Relaxed structures from a DFT study of P at the (10-11)[1-210] symmetric tilt grain boundary in hcp Ru

They can include metastable forms and reference structures, such as a clean host or a free molecule. Learned potentials proposed many of the starting structures, and made any amorphous part.

A slab (PRu139), relaxed in r2SCAN with the first 20 atoms held:
140
Lattice="6.7603 -4.8633 0 6.7603 4.8633 0 0 0 39.89" pbc="T T F"
Ru 7.432 -4.081 17.035
Ru 3.376 0.782 17.035
Ru 6.08 0.782 17.035
Ru 8.784 0.782 17.035
Ru 11.488 0.782 17.035
Ru 6.08 -2.662 18.92
Ru 8.784 -2.662 18.92
Ru 2.024 -0.418 18.92
Ru 4.728 -0.418 18.92
Ru 7.432 -0.418 18.92
Ru 10.136 -0.418 18.92
Ru 12.84 -0.418 18.92
Ru 4.728 2.201 18.92
Ru 7.432 2.201 18.92
Ru 10.136 2.201 18.92
Ru 7.432 -4.086 20.806
Ru 3.376 0.777 20.806
Ru 6.08 0.777 20.806
Ru 8.784 0.777 20.806
Ru 11.488 0.777 20.806
Ru 2.024 -0.717 6.503
Ru 4.728 -0.717 6.503
Ru 7.432 -0.717 6.503
Ru 10.136 -0.717 6.503
Ru 6.08 4.146 6.503
Ru 4.727 -3.374 6.783
Ru 7.431 -3.374 6.783
Ru 3.375 1.489 6.783
Ru 6.079 1.489 6.783
Ru 8.783 1.489 6.783
Ru 3.375 -1.84 8.44
Ru 6.079 -1.84 8.44
Ru 8.783 -1.84 8.44
Ru 4.727 3.024 8.44
Ru 7.431 3.024 8.44
Ru 2.022 0.397 8.765
Ru 4.726 0.397 8.765
Ru 7.43 0.397 8.765
Ru 10.134 0.397 8.765
Ru 12.838 0.397 8.765
Ru 4.727 -2.984 10.515
Ru 7.431 -2.984 10.515
Ru 3.375 1.879 10.515
Ru 6.079 1.879 10.515
Ru 8.783 1.879 10.515
Ru 3.376 -0.74 10.854
Ru 6.08 -0.74 10.854
Ru 8.784 -0.74 10.854
Ru 11.488 -0.74 10.854
Ru 7.432 4.123 10.854
Ru 6.08 -4.108 12.553
Ru 2.023 0.755 12.553
Ru 4.728 0.755 12.553
Ru 7.432 0.755 12.553
Ru 10.136 0.755 12.553
Ru 4.727 -1.864 12.904
Ru 7.432 -1.864 12.903
Ru 10.136 -1.864 12.903
Ru 6.079 2.999 12.903
Ru 8.783 2.999 12.903
Ru 0.671 -0.38 14.626
Ru 3.375 -0.38 14.626
Ru 6.08 -0.38 14.626
Ru 8.784 -0.38 14.626
Ru 11.488 -0.38 14.626
Ru 6.08 -2.996 14.942
Ru 8.784 -2.996 14.942
Ru 4.728 1.867 14.942
Ru 7.432 1.867 14.941
Ru 10.136 1.867 14.942
Ru 4.727 -1.507 16.642
Ru 7.431 -1.507 16.642
Ru 10.136 -1.507 16.642
Ru 6.08 3.356 16.642
Ru 8.783 3.356 16.642
Ru 4.727 -1.508 21.199
Ru 7.431 -1.507 21.199
Ru 10.136 -1.508 21.199
Ru 6.079 3.353 21.197
Ru 8.784 3.354 21.197
Ru 6.079 -2.999 22.896
Ru 8.785 -2.999 22.896
Ru 4.728 1.864 22.897
Ru 7.432 1.865 22.897
Ru 10.136 1.864 22.897
Ru 0.671 -0.38 23.22
Ru 3.376 -0.383 23.218
Ru 6.08 -0.382 23.217
Ru 8.783 -0.382 23.217
Ru 11.487 -0.383 23.218
Ru 4.728 -1.869 24.939
Ru 7.432 -1.87 24.939
Ru 10.135 -1.869 24.939
Ru 6.079 2.994 24.937
Ru 8.784 2.993 24.937
Ru 6.08 -4.114 25.281
Ru 2.022 0.749 25.282
Ru 4.728 0.751 25.286
Ru 7.431 0.753 25.283
Ru 10.134 0.751 25.285
Ru 3.376 -0.743 26.992
Ru 6.078 -0.74 26.989
Ru 8.785 -0.74 26.99
Ru 11.487 -0.742 26.992
Ru 7.432 4.123 26.992
Ru 4.726 -2.987 27.337
Ru 7.431 -2.983 27.338
Ru 3.376 1.877 27.337
Ru 6.079 1.878 27.333
Ru 8.783 1.878 27.333
Ru 2.026 0.386 29.034
Ru 4.727 0.382 29.04
Ru 7.431 0.387 29.042
Ru 10.136 0.381 29.041
Ru 12.836 0.386 29.034
Ru 3.372 -1.861 29.393
Ru 6.076 -1.855 29.372
Ru 8.785 -1.855 29.372
Ru 4.73 3.002 29.393
Ru 7.431 3.003 29.389
Ru 4.731 -3.344 31.121
Ru 7.431 -3.339 31.08
Ru 3.37 1.519 31.121
Ru 6.086 1.517 31.133
Ru 8.776 1.516 31.133
Ru 2.052 -0.738 31.417
Ru 6.049 4.125 31.417
Ru 4.732 -0.724 31.477
Ru 7.431 -0.73 31.463
Ru 10.13 -0.724 31.477
Ru 3.39 -2.282 33.118
Ru 6.069 -2.271 33.11
Ru 8.791 -2.275 33.112
Ru 4.71 2.581 33.118
Ru 7.431 2.657 33.142
P 0.668 0.4 33.258
Ru 3.356 0.371 33.406
Ru 6.074 0.412 33.38
Ru 8.786 0.411 33.38
Ru 11.507 0.372 33.405
